Relaxed structures: Fm-3m Li2Te(111) on Pm-3m BaSnO3(110)

5 cells of Li2Te(111) on 4 of BaSnO3(110), with [1-21] along [001]; the film is strained by +3.8% and +1.8% in the plane and −1.1% along its normal. The learned potential PET-MAD placed the film on the substrate, for up to three pairs of terminations. DFT then relaxed up to 6 Å on each side of the interface, with the rest of the substrate held and the rest of the film rigid, and the same atoms of each slab alone.

The interface (28 Ba, 50 Li, 84 O, 28 Sn and 25 Te atoms), relaxed in r2SCAN+rVV10:
215
Lattice="-8.2465 0 0 -4.1233 -11.6624 0 0 0 51.2" pbc="T T F"
O -10.307 -7.192 6.655
O -6.184 -7.192 6.655
O -6.184 -1.361 6.655
O -2.061 -1.361 6.655
Ba -8.245 -5.979 7.663
Ba -4.122 -5.979 7.663
Ba -8.245 -0.147 7.663
Ba -4.122 -0.147 7.663
O -8.245 -9.041 7.807
O -4.122 -9.041 7.807
O -8.245 -3.21 7.807
O -4.122 -3.21 7.807
Sn -10.307 -8.688 7.904
Sn -6.183 -8.688 7.904
Sn -6.183 -2.857 7.904
Sn -2.06 -2.857 7.904
O -10.308 -10.358 9.102
O -6.185 -10.358 9.102
O -6.185 -4.527 9.102
O -2.061 -4.527 9.102
O -10.312 -7.433 9.475
O -6.188 -7.433 9.475
O -6.188 -1.601 9.475
O -2.065 -1.601 9.475
O -8.247 -11.645 10.734
O -4.124 -11.645 10.734
Sn -10.309 -5.837 10.738
O -8.247 -5.814 10.734
Sn -6.185 -5.837 10.738
O -4.124 -5.814 10.734
Sn -6.185 -0.006 10.738
Sn -2.062 -0.006 10.738
Ba -8.249 -8.774 10.785
Ba -4.126 -8.774 10.785
Ba -8.249 -2.942 10.785
Ba -4.126 -2.942 10.785
O -10.308 -10.205 12.207
O -6.185 -10.205 12.207
O -10.308 -7.289 12.207
O -6.185 -7.289 12.207
O -6.185 -4.373 12.207
O -2.062 -4.373 12.207
O -6.185 -1.458 12.207
O -2.062 -1.458 12.207
Sn -10.308 -8.747 13.665
O -8.246 -8.747 13.665
Sn -6.185 -8.747 13.665
O -4.123 -8.747 13.665
Ba -8.247 -5.831 13.665
Ba -4.123 -5.831 13.665
O -8.247 -2.916 13.665
Sn -6.185 -2.916 13.665
O -4.123 -2.916 13.665
Sn -2.062 -2.916 13.665
Ba -4.123 0 13.665
Ba 0 0 13.665
O -10.308 -10.205 15.123
O -6.185 -10.205 15.123
O -10.308 -7.289 15.123
O -6.185 -7.289 15.123
O -6.185 -4.373 15.123
O -2.062 -4.373 15.123
O -6.185 -1.458 15.123
O -2.062 -1.458 15.123
Ba -8.246 -8.747 16.58
Ba -4.123 -8.747 16.58
O -8.247 -5.831 16.58
Sn -6.185 -5.831 16.58
O -4.123 -5.831 16.58
Sn -2.062 -5.831 16.58
Ba -8.247 -2.916 16.58
Ba -4.123 -2.916 16.58
Sn -6.185 0 16.58
O -4.123 0 16.58
Sn -2.062 0 16.58
O 0 0 16.58
O -10.308 -10.205 18.038
O -6.185 -10.205 18.038
O -10.308 -7.289 18.038
O -6.185 -7.289 18.038
O -6.185 -4.373 18.038
O -2.062 -4.373 18.038
O -6.185 -1.458 18.038
O -2.062 -1.458 18.038
Sn -10.308 -8.747 19.496
O -8.246 -8.747 19.496
Sn -6.185 -8.747 19.496
O -4.123 -8.747 19.496
Ba -8.247 -5.831 19.496
Ba -4.123 -5.831 19.496
O -8.247 -2.916 19.496
Sn -6.185 -2.916 19.496
O -4.123 -2.916 19.496
Sn -2.062 -2.916 19.496
Ba -4.123 0 19.496
Ba 0 0 19.496
O -10.308 -10.205 20.954
O -6.185 -10.205 20.954
O -10.308 -7.289 20.954
O -6.185 -7.289 20.954
O -6.185 -4.373 20.954
O -2.062 -4.373 20.954
O -6.185 -1.458 20.954
O -2.062 -1.458 20.954
O -4.115 -11.586 22.384
Ba -8.232 -8.756 22.374
Ba -4.125 -8.753 22.356
Sn -10.297 -5.834 22.41
O -8.242 -5.819 22.387
Sn -6.182 -5.824 22.437
O -4.113 -5.798 22.417
Ba -8.204 -2.955 22.403
Ba -4.148 -2.929 22.369
Sn -6.185 -0.031 22.431
O -4.117 -0.029 22.444
Sn -2.05 0.001 22.412
O -10.314 -7.393 23.712
O -6.154 -7.412 23.679
O -6.292 -1.591 23.752
O -1.877 -1.504 23.768
O -10.282 -10.374 24.05
O -6.21 -10.336 24.025
O -6.193 -4.497 24.041
O -2.014 -4.518 24.029
O -4.076 -2.871 25.023
O -4.135 -8.967 25.219
O -8.227 -8.927 25.221
Sn -10.295 -8.721 25.212
Sn -6.186 -8.67 25.237
Sn -2.063 -2.88 25.201
Ba -4.09 -5.977 25.436
Sn -6.113 -2.901 25.392
Ba -8.252 -0.032 25.371
O -8.243 -3.182 25.535
Ba -4.127 -0.08 25.457
Ba -8.261 -5.933 25.593
O -6.177 -7.16 26.471
O -6.298 -1.243 26.486
O -10.315 -7.357 26.577
O -1.96 -1.638 26.71
Li -8.443 -2.431 27.287
Te -5.037 -3.952 28.113
Li -6.106 -6.601 28.208
Li -10.068 -8.055 28.259
Li -5.986 -1.239 28.302
Li -2.708 -1.833 28.401
Te -8.54 -10.614 28.902
Te -8.693 -5.882 29.22
Te -4.456 -8.446 29.323
Li -5.864 -10.729 29.494
Te -8.426 -1.215 29.581
Li -3.1 -6.105 30.048
Li -7.356 -8.247 30.118
Li -7.279 -3.708 30.072
Li -11.137 -10.578 30.165
Li -8.509 -10.748 31.914
Li -8.556 -5.969 31.986
Li -4.433 -8.345 32.056
Li -8.537 -1.323 32.235
Li -4.389 -3.591 32.291
Te -7.189 -8.343 32.897
Te -3.061 -5.952 32.873
Te -7.106 -3.68 32.913
Te -3.034 -1.323 32.928
Te -11.23 -10.632 32.962
Li -5.77 -10.652 33.839
Li -9.893 -8.319 33.839
Li -5.77 -5.987 33.839
Li -1.646 -3.654 33.839
Li -5.77 -1.322 33.839
Li -11.271 -10.651 35.717
Li -7.148 -8.319 35.717
Li -3.025 -5.986 35.717
Li -7.148 -3.654 35.717
Li -3.025 -1.321 35.717
Te -5.771 -10.651 36.63
Te -9.894 -8.319 36.63
Te -5.771 -5.987 36.63
Te -1.648 -3.654 36.63
Te -5.771 -1.322 36.63
Li -8.518 -10.652 37.542
Li -4.395 -8.319 37.542
Li -8.518 -5.987 37.542
Li -4.395 -3.654 37.542
Li -8.518 -1.322 37.542
Li -5.774 -10.651 39.419
Li -9.897 -8.319 39.419
Li -5.774 -5.986 39.419
Li -1.65 -3.654 39.419
Li -5.774 -1.321 39.419
Te -8.52 -10.651 40.332
Te -4.396 -8.319 40.332
Te -8.52 -5.987 40.332
Te -4.396 -3.654 40.332
Te -8.52 -1.322 40.332
Li -11.266 -10.654 41.237
Li -7.143 -8.321 41.237
Li -3.02 -5.989 41.237
Li -7.143 -3.656 41.237
Li -3.02 -1.324 41.237
Li -8.508 -10.648 43.106
Li -4.385 -8.315 43.106
Li -8.508 -5.983 43.106
Li -4.385 -3.65 43.106
Li -8.508 -1.318 43.106
Te -11.261 -10.653 44.032
Te -7.138 -8.321 44.032
Te -3.015 -5.988 44.032
Te -7.138 -3.656 44.032
Te -3.015 -1.323 44.032
Li -5.755 -10.651 44.63
Li -9.879 -8.319 44.63
Li -5.755 -5.986 44.63
Li -1.632 -3.654 44.63
Li -5.755 -1.321 44.63

The strained slab of Fm-3m Li2Te(111) alone (50 Li and 25 Te atoms), relaxed in r2SCAN+rVV10:
75
Lattice="-8.2465 0 0 -4.1233 -11.6624 0 0 0 30.24" pbc="T T F"
Li -5.744 -10.68 7.098
Li -9.867 -8.346 7.096
Li -5.744 -6.014 7.098
Li -1.621 -3.682 7.096
Li -5.745 -1.35 7.094
Te -8.486 -10.68 7.682
Te -4.362 -8.347 7.682
Te -8.485 -6.015 7.682
Te -4.362 -3.682 7.682
Te -8.485 -1.35 7.682
Li -11.233 -10.68 8.64
Li -7.113 -8.349 8.64
Li -2.99 -6.016 8.641
Li -7.114 -3.682 8.642
Li -2.99 -1.352 8.64
Li -8.492 -10.68 10.496
Li -4.369 -8.348 10.496
Li -8.492 -6.016 10.495
Li -4.367 -3.681 10.496
Li -8.49 -1.349 10.496
Te -11.233 -10.681 11.409
Te -7.11 -8.348 11.409
Te -2.987 -6.016 11.41
Te -7.11 -3.683 11.41
Te -2.987 -1.351 11.409
Li -5.73 -10.681 12.308
Li -9.853 -8.349 12.308
Li -5.73 -6.016 12.308
Li -1.607 -3.684 12.308
Li -5.73 -1.351 12.308
Li -11.232 -10.681 14.185
Li -7.108 -8.348 14.185
Li -2.985 -6.016 14.185
Li -7.108 -3.683 14.185
Li -2.985 -1.351 14.185
Te -5.731 -10.681 15.098
Te -9.855 -8.348 15.098
Te -5.731 -6.016 15.098
Te -1.608 -3.683 15.098
Te -5.731 -1.351 15.098
Li -8.479 -10.681 16.011
Li -4.356 -8.349 16.011
Li -8.479 -6.016 16.011
Li -4.356 -3.684 16.011
Li -8.479 -1.351 16.011
Li -5.734 -10.681 17.888
Li -9.857 -8.348 17.888
Li -5.734 -6.016 17.888
Li -1.611 -3.683 17.888
Li -5.734 -1.351 17.888
Te -8.48 -10.681 18.801
Te -4.357 -8.348 18.801
Te -8.48 -6.016 18.801
Te -4.357 -3.683 18.801
Te -8.48 -1.351 18.801
Li -11.227 -10.683 19.705
Li -7.103 -8.351 19.705
Li -2.98 -6.018 19.705
Li -7.103 -3.686 19.705
Li -2.98 -1.353 19.705
Li -8.469 -10.677 21.574
Li -4.346 -8.345 21.574
Li -8.469 -6.012 21.574
Li -4.346 -3.68 21.574
Li -8.469 -1.347 21.574
Te -11.222 -10.683 22.501
Te -7.098 -8.35 22.501
Te -2.975 -6.018 22.501
Te -7.098 -3.685 22.501
Te -2.975 -1.353 22.501
Li -5.716 -10.681 23.098
Li -9.839 -8.348 23.098
Li -5.716 -6.016 23.098
Li -1.593 -3.683 23.098
Li -5.716 -1.351 23.098
